Relaxed point defects in SrSCl (Immm)

Each is one defect in a periodic cell, named by the atoms that it adds and removes. Nearby atoms may have rearranged, and its site needn't be the most stable one. Unless it was free, the lattice is the bulk crystal's, which may come from another functional.

One interstitial H atom (Cl16HS16Sr16, charge +1), loosely relaxed in r2SCAN+rVV10:
49
Lattice="-8.4109 5.5551 0 8.4109 5.5551 0 0 0 -13.9044" pbc="T T T"
S 0.059 7.163 -13.868
S 4.245 7.274 -13.86
S 0.008 3.319 -13.846
S -4.204 7.28 -13.835
H 0.659 0.82 -12.871
Sr 2.094 8.367 -11.95
Sr -2.08 8.35 -11.936
Sr -2.232 2.828 -11.85
Sr 2.281 2.916 -11.834
Cl -6.314 5.639 -10.949
Cl -2.104 5.588 -10.898
Cl 2.124 5.623 -10.885
Cl 6.321 5.608 -10.915
Cl 0.021 2.816 -9.971
Cl 0.012 8.389 -9.902
Cl -4.285 2.837 -9.848
Cl 4.299 2.842 -9.825
Sr 0.002 0.057 -8.83
Sr -4.209 5.614 -8.826
Sr 0.007 5.601 -8.834
Sr 4.219 5.625 -8.806
S -6.312 4.503 -6.958
S -2.096 4.478 -6.952
S 2.107 4.479 -6.949
S 6.318 4.504 -6.939
S -2.091 6.631 -6.904
S 2.1 6.633 -6.892
S -6.312 6.656 -6.905
S 6.317 6.657 -6.892
Sr -4.205 5.524 -5.04
Sr 0.01 5.508 -5.006
Sr 4.207 5.517 -5.016
Sr 0.008 11.078 -5.007
Cl -4.142 8.298 -4.005
Cl -0.003 8.298 -3.956
Cl 4.14 8.298 -4.019
Cl 0.001 2.729 -3.878
Cl -6.276 5.507 -2.977
Cl -2.112 5.511 -2.955
Cl 2.111 5.503 -2.939
Cl 6.312 5.529 -2.937
Sr 2.228 2.729 -1.982
Sr -2.245 2.764 -2.006
Sr -2.095 8.276 -1.921
Sr 2.093 8.281 -1.929
S 0.137 1.202 -0.161
S -4.23 3.871 0
S 4.218 3.877 -0.003
S -0.045 9.307 -0.002

One interstitial H atom (Cl16HS16Sr16, charge -1), loosely relaxed in r2SCAN+rVV10:
49
Lattice="-8.4109 5.5551 0 8.4109 5.5551 0 0 0 -13.9044" pbc="T T T"
S -0.028 3.837 -13.868
S 0.037 9.391 -13.87
S -4.215 4.288 -13.405
H -4.191 5.486 -12.792
Sr 2.217 8.186 -12.05
Sr -2.213 2.635 -12.05
Sr 2.122 2.761 -12.037
Sr -2.114 8.316 -12.037
Cl -6.334 5.524 -10.882
Cl -2.07 5.522 -10.884
Cl 2.121 5.471 -10.869
Cl 6.3 5.472 -10.869
Cl -0.023 2.728 -9.97
Cl 0.032 8.284 -9.97
Cl -4.203 8.277 -9.944
Cl 4.208 8.253 -9.845
Sr -4.202 5.499 -8.89
Sr 0.002 5.509 -8.875
Sr 0.005 11.063 -8.874
Sr 4.21 5.481 -8.837
S -6.3 6.626 -6.971
S -2.106 6.626 -6.971
S 2.096 6.61 -6.959
S 6.323 6.61 -6.959
S -6.298 4.476 -6.925
S -2.105 4.476 -6.925
S 2.095 4.461 -6.905
S 6.325 4.461 -6.904
Sr 0.034 0.029 -5.007
Sr -4.203 5.594 -5.02
Sr -0.026 5.583 -5.008
Sr 4.21 5.601 -5.013
Cl -4.2 2.827 -3.989
Cl 4.208 2.822 -4.006
Cl -0.059 2.81 -3.935
Cl 0.065 8.364 -3.936
Cl -6.278 5.592 -2.959
Cl -2.125 5.592 -2.96
Cl 2.079 5.599 -3.031
Cl 6.34 5.601 -3.031
Sr 2.103 2.872 -1.923
Sr -2.096 8.428 -1.924
Sr -2.215 2.782 -1.796
Sr 2.221 8.333 -1.801
S 4.21 6.948 -0.155
S 4.209 4.047 -0.061
S -4.202 7.417 -0.129
S 0.027 1.69 -0.037
S -0.02 7.244 -0.038

One interstitial H atom (Cl16HS16Sr16, atomic moments summing to 0.7 μB), loosely relaxed in r2SCAN+rVV10:
49
Lattice="-8.4109 5.5551 0 8.4109 5.5551 0 0 0 -13.9044" pbc="T T T"
S -0.014 3.849 -13.854
S 0.021 9.403 -13.854
S 4.209 3.946 -13.797
S -4.204 4.15 -13.796
H -4.206 5.267 -13.007
Sr -2.128 2.673 -12.002
Sr 2.1 2.745 -11.975
Sr 2.135 8.227 -12.002
Sr -2.092 8.3 -11.975
Cl -6.295 5.502 -10.927
Cl -2.109 5.502 -10.926
Cl 2.098 5.494 -10.886
Cl 6.32 5.494 -10.885
Cl -0.015 2.725 -9.938
Cl -4.202 8.277 -9.927
Cl 0.023 8.28 -9.938
Cl 4.209 8.275 -9.921
Sr -4.202 5.504 -8.856
Sr -0.01 5.504 -8.857
Sr 0.018 11.059 -8.857
Sr 4.209 5.498 -8.846
S -6.3 6.632 -6.965
S -2.105 6.632 -6.965
S 2.098 6.626 -6.968
S 6.32 6.626 -6.968
S -6.296 4.48 -6.908
S -2.106 4.48 -6.908
S 2.099 4.475 -6.909
S 6.321 4.475 -6.908
Sr 0.013 0.046 -5.016
Sr -4.202 5.612 -5.008
Sr -0.006 5.601 -5.016
Sr 4.209 5.61 -5.029
Cl 4.21 2.842 -3.956
Cl -4.202 2.834 -3.942
Cl -0.026 2.826 -3.94
Cl 0.034 8.381 -3.94
Cl -6.301 5.614 -2.957
Cl -2.102 5.614 -2.956
Cl 2.104 5.615 -2.982
Cl 6.313 5.616 -2.981
Sr -2.127 2.823 -1.867
Sr 2.091 2.864 -1.916
Sr -2.083 8.419 -1.915
Sr 2.134 8.378 -1.867
S -4.201 7.367 -0.096
S 0.018 1.699 -0.023
S 4.21 6.99 -0.047
S -0.009 7.253 -0.023
